Relaxed structures: I41/amd MoB(001) on Pbam Bi2Al4O9(010)

9 cells of MoB(001) on 2 of Bi2Al4O9(010), with [310] along [101]; the film is strained by +3.1% and −2.9% in the plane and +0.1% along its normal. The learned potential PET-MAD placed the film on the substrate, for up to three pairs of terminations. DFT then relaxed up to 6 Å on each side of the interface, with the rest of the substrate held and the rest of the film rigid, and the same atoms of each slab alone.

The interface (40 Al, 54 B, 20 Bi, 54 Mo and 90 O atoms), relaxed in r2SCAN+rVV10:
258
Lattice="5.6766 7.6954 0 -5.6766 7.6954 0 0 0 48" pbc="T T F"
Bi -0.104 1.95 6.684
Bi -0.104 9.645 6.684
O 1.671 2.85 6.93
O 1.671 10.545 6.93
O -1.239 3.17 7.857
O -1.239 10.865 7.857
Al -2.858 10.312 8.215
Al 2.818 10.312 8.215
O 0.07 0.734 8.44
O 0.07 8.429 8.44
O -2.789 8.524 8.503
O 2.887 8.524 8.503
Al -4.187 7.62 9.369
Al -1.412 7.638 9.377
Al 1.49 7.62 9.369
Al 4.265 7.638 9.377
O 2.351 3.442 9.685
O -2.812 6.432 9.746
O 2.864 6.432 9.746
O 2.351 11.138 9.685
O 0.027 6.534 9.83
O 0.027 14.229 9.83
Bi 0.128 2.687 10.572
Al -2.91 4.877 10.587
Al 2.767 4.877 10.587
Bi 0.128 10.382 10.572
O -4.23 8.617 10.923
O -1.408 8.629 10.915
O 1.446 8.617 10.923
O 4.269 8.629 10.915
O -1.446 4.781 11.613
O -1.446 12.477 11.613
O 1.386 4.856 11.704
O 1.386 12.552 11.704
Bi -0.062 6.415 11.972
Al -2.809 8.847 11.998
Al 2.868 8.847 11.998
Bi -0.062 14.111 11.972
O -2.846 10.478 12.625
O 2.83 10.478 12.625
O 0 2.746 12.759
O 0 10.442 12.759
Al -1.477 3.848 13.314
Al 1.477 3.848 13.314
O -2.838 7.695 13.314
O 2.838 7.695 13.314
Al -1.477 11.543 13.314
Al 1.477 11.543 13.314
O 0 4.949 13.868
O 0 12.645 13.868
O -2.838 4.905 14.019
O 2.838 4.905 14.019
Al -2.838 6.551 14.627
Al 2.838 6.551 14.627
Bi 0 1.285 14.651
Bi 0 8.98 14.651
O -1.421 2.874 14.983
O 1.421 2.874 14.983
O -1.421 10.569 14.983
O 1.421 10.569 14.983
O -4.256 6.722 15.694
O -1.421 6.722 15.694
O 1.421 6.722 15.694
O 4.256 6.722 15.694
Bi 0 5.132 16.027
Bi 0 12.828 16.027
Al -2.838 10.398 16.051
Al 2.838 10.398 16.051
O -2.838 8.753 16.659
O 2.838 8.753 16.659
O 0 1.102 16.81
O 0 8.797 16.81
O -2.838 3.848 17.364
O 2.838 3.848 17.364
Al -4.199 7.695 17.364
Al -1.477 7.695 17.364
Al 1.477 7.695 17.364
Al 4.199 7.695 17.364
O 0 6.594 17.919
O 0 14.289 17.919
O -2.838 6.638 18.07
O 2.838 6.638 18.07
Bi 0 2.563 18.702
Al -2.838 4.992 18.678
Al 2.838 4.992 18.678
Bi 0 10.259 18.702
O -4.256 8.669 19.034
O -1.421 8.669 19.034
O 1.421 8.669 19.034
O 4.256 8.669 19.034
O -1.421 4.821 19.745
O 1.421 4.821 19.745
O -1.421 12.517 19.745
O 1.421 12.517 19.745
Bi 0 6.411 20.078
Al -2.838 8.84 20.102
Al 2.838 8.84 20.102
Bi 0 14.106 20.078
O -2.838 10.486 20.709
O 2.838 10.486 20.709
O 0 2.746 20.861
O 0 10.442 20.861
Al -1.477 3.848 21.415
Al 1.477 3.848 21.415
O -2.838 7.695 21.415
O 2.838 7.695 21.415
Al -1.477 11.543 21.415
Al 1.477 11.543 21.415
O 0.008 4.943 21.988
O -0.001 12.639 22.008
O -2.836 4.909 22.115
O 2.833 4.898 22.105
Bi -0.038 1.265 22.718
Al -2.824 6.548 22.717
Al 2.829 6.53 22.71
Bi 0.003 9.048 22.876
O 1.411 2.778 22.983
O -1.423 2.86 23.06
O 1.454 10.641 23.189
O -1.439 10.654 23.184
O 1.412 6.786 23.744
O -4.226 6.742 23.816
O 4.228 6.671 23.839
O -1.418 6.81 23.764
Bi -0.003 5.005 24.171
Al -2.95 10.498 24.156
Bi 0.038 12.742 24.169
Al 2.927 10.537 24.252
O -0.007 1.143 24.873
O 0.006 8.829 25.039
O -2.84 8.935 24.978
O 2.854 8.906 24.971
O 2.188 4.193 25.068
O -2.417 4.178 25.327
Al -1.461 7.71 25.341
Al 1.468 7.701 25.309
Al 4.236 7.726 25.358
Al -4.216 7.751 25.364
O 0.028 6.645 26.045
O 2.816 6.812 26.229
O 0.026 14.623 26.228
O -2.821 6.863 26.251
Al 2.787 5.007 26.478
O -1.242 12.168 26.59
Al -2.72 5.136 26.783
O 1.462 12.241 27.468
Bi -0.182 13.302 27.923
O 1.866 4.74 27.951
O -1.531 5.175 28.118
Bi 0.314 6.159 28.146
B -0.315 0.697 30.233
B -2.204 3.227 30.24
B -1.588 7.554 30.25
B 0.951 9.252 30.242
B -3.48 10.079 30.209
B -0.959 11.778 30.235
B -4.066 5.831 30.261
B 2.834 6.698 30.26
B 0.304 4.93 30.395
Mo 2.49 4.542 30.483
Mo -1.891 5.371 30.483
Mo 0.002 2.79 30.64
Mo -3.779 7.973 30.635
Mo 3.151 8.819 30.644
Mo -1.27 9.673 30.634
Mo 1.288 11.36 30.596
Mo -0.622 13.946 30.559
Mo 0.618 7.139 30.654
Mo -0.315 0.683 32.483
Mo -2.215 3.277 32.484
Mo 0.316 4.976 32.522
Mo -4.086 5.819 32.478
Mo 2.846 6.66 32.488
Mo -1.581 7.522 32.486
Mo 0.949 9.256 32.488
Mo -3.467 10.113 32.474
Mo -0.964 11.824 32.464
B -3.783 7.966 33.146
B -1.263 9.675 33.143
B -0.004 2.83 33.151
B 2.521 4.542 33.162
B -1.893 5.399 33.163
B 0.634 7.11 33.174
B 3.154 8.815 33.15
B 1.253 11.389 33.15
B -0.624 13.943 33.163
B -1.265 1.98 34.19
B 1.263 3.687 34.202
B -3.157 4.548 34.197
B 3.786 5.394 34.198
B -0.633 6.254 34.208
B -5.039 7.101 34.191
B 1.899 7.959 34.196
B -2.523 8.82 34.187
B -0.009 10.537 34.187
Mo 0.945 1.549 34.901
Mo -0.953 4.111 34.918
Mo 1.581 5.827 34.925
Mo -2.839 6.685 34.915
Mo 4.107 7.537 34.913
Mo -0.315 8.395 34.908
Mo 2.202 10.103 34.907
Mo -2.208 10.952 34.91
Mo 0.314 12.663 34.912
Mo -1.261 1.978 36.681
Mo 1.262 3.688 36.681
Mo -3.153 4.543 36.681
Mo 3.785 5.398 36.681
Mo -0.63 6.253 36.681
Mo -5.045 7.108 36.681
Mo 1.893 7.963 36.681
Mo -2.522 8.818 36.681
Mo 0.001 10.528 36.681
B 0.945 1.55 37.379
B -0.947 4.115 37.379
B 1.575 5.825 37.379
B -2.84 6.68 37.379
B 4.098 7.535 37.379
B -0.317 8.39 37.379
B 2.206 10.101 37.379
B -2.209 10.956 37.379
B 0.314 12.666 37.379
B -0.002 2.832 38.456
B 2.521 4.542 38.456
B -1.894 5.397 38.456
B 0.629 7.108 38.456
B -3.786 7.963 38.456
B 3.152 8.818 38.456
B -1.263 9.673 38.456
B 1.26 11.383 38.456
B -0.633 13.948 38.456
Mo -0.316 0.694 39.089
Mo -2.208 3.259 39.089
Mo 0.315 4.97 39.089
Mo -4.101 5.825 39.089
Mo 2.837 6.68 39.089
Mo -1.578 7.535 39.089
Mo 0.945 9.245 39.089
Mo -3.47 10.1 39.089
Mo -0.947 11.81 39.089
Mo -0.002 2.838 40.995
Mo 2.521 4.548 40.995
Mo -1.894 5.404 40.995
Mo 0.629 7.114 40.995
Mo -3.786 7.969 40.995
Mo 3.152 8.824 40.995
Mo -1.264 9.679 40.995
Mo 1.26 11.389 40.995
Mo -0.633 13.954 40.995
B -0.318 0.701 41.319
B -2.21 3.266 41.319
B 0.313 4.976 41.319
B -4.102 5.831 41.319
B 2.836 6.686 41.319
B -1.579 7.541 41.319
B 0.944 9.251 41.319
B -3.471 10.106 41.319
B -0.948 11.816 41.319

The strained slab of I41/amd MoB(001) alone (54 B and 54 Mo atoms), relaxed in r2SCAN+rVV10:
108
Lattice="5.6766 7.6954 0 -5.6766 7.6954 0 0 0 25.6" pbc="T T F"
B -0.293 0.735 7.234
B -2.185 3.3 7.234
B 0.338 5.01 7.234
B -4.077 5.865 7.234
B 2.861 6.72 7.234
B -1.554 7.575 7.234
B 0.969 9.285 7.234
B -3.446 10.14 7.234
B -0.923 11.851 7.234
Mo 0.023 2.873 7.637
Mo 2.546 4.583 7.637
Mo -1.87 5.438 7.637
Mo 0.653 7.148 7.637
Mo -3.762 8.003 7.637
Mo 3.176 8.858 7.637
Mo -1.239 9.713 7.637
Mo 1.284 11.423 7.637
Mo -0.608 13.989 7.637
Mo -0.293 0.734 9.491
Mo -2.185 3.3 9.492
Mo 0.338 5.01 9.492
Mo -4.077 5.865 9.491
Mo 2.861 6.72 9.491
Mo -1.555 7.575 9.491
Mo 0.968 9.285 9.491
Mo -3.447 10.14 9.491
Mo -0.924 11.85 9.491
B 0.022 2.872 10.16
B 2.545 4.582 10.16
B -1.87 5.437 10.16
B 0.653 7.147 10.16
B -3.762 8.002 10.16
B 3.176 8.857 10.16
B -1.239 9.713 10.16
B 1.284 11.423 10.16
B -0.608 13.988 10.16
B -1.239 2.017 11.2
B 1.284 3.727 11.2
B -3.131 4.582 11.2
B 3.807 5.437 11.2
B -0.608 6.292 11.2
B -5.023 7.147 11.2
B 1.915 8.002 11.2
B -2.501 8.857 11.2
B 0.022 10.568 11.2
Mo 0.968 1.59 11.912
Mo -0.924 4.155 11.912
Mo 1.599 5.865 11.912
Mo -2.816 6.72 11.912
Mo 4.122 7.575 11.912
Mo -0.293 8.43 11.912
Mo 2.23 10.14 11.912
Mo -2.185 10.995 11.912
Mo 0.338 12.705 11.912
Mo -1.239 2.017 13.685
Mo 1.284 3.727 13.685
Mo -3.131 4.582 13.685
Mo 3.807 5.437 13.685
Mo -0.608 6.292 13.685
Mo -5.023 7.147 13.685
Mo 1.915 8.002 13.685
Mo -2.5 8.857 13.685
Mo 0.023 10.568 13.685
B 0.967 1.589 14.383
B -0.925 4.154 14.383
B 1.598 5.864 14.383
B -2.817 6.72 14.383
B 4.121 7.574 14.383
B -0.295 8.43 14.383
B 2.228 10.14 14.383
B -2.187 10.995 14.383
B 0.336 12.705 14.383
B 0.02 2.871 15.46
B 2.543 4.582 15.46
B -1.872 5.437 15.46
B 0.651 7.147 15.46
B -3.764 8.002 15.46
B 3.174 8.857 15.46
B -1.241 9.712 15.46
B 1.282 11.422 15.46
B -0.611 13.987 15.46
Mo -0.294 0.733 16.094
Mo -2.186 3.299 16.094
Mo 0.337 5.009 16.094
Mo -4.078 5.864 16.094
Mo 2.86 6.719 16.094
Mo -1.555 7.574 16.094
Mo 0.967 9.284 16.094
Mo -3.448 10.139 16.094
Mo -0.925 11.849 16.094
Mo 0.02 2.877 18
Mo 2.543 4.588 18
Mo -1.872 5.443 18
Mo 0.651 7.153 18
Mo -3.764 8.008 18
Mo 3.174 8.863 18
Mo -1.241 9.718 18
Mo 1.282 11.428 18
Mo -0.61 13.993 18
B -0.295 0.74 18.324
B -2.188 3.305 18.324
B 0.335 5.015 18.324
B -4.08 5.87 18.324
B 2.858 6.725 18.324
B -1.557 7.58 18.324
B 0.966 9.29 18.324
B -3.449 10.146 18.324
B -0.926 11.856 18.324
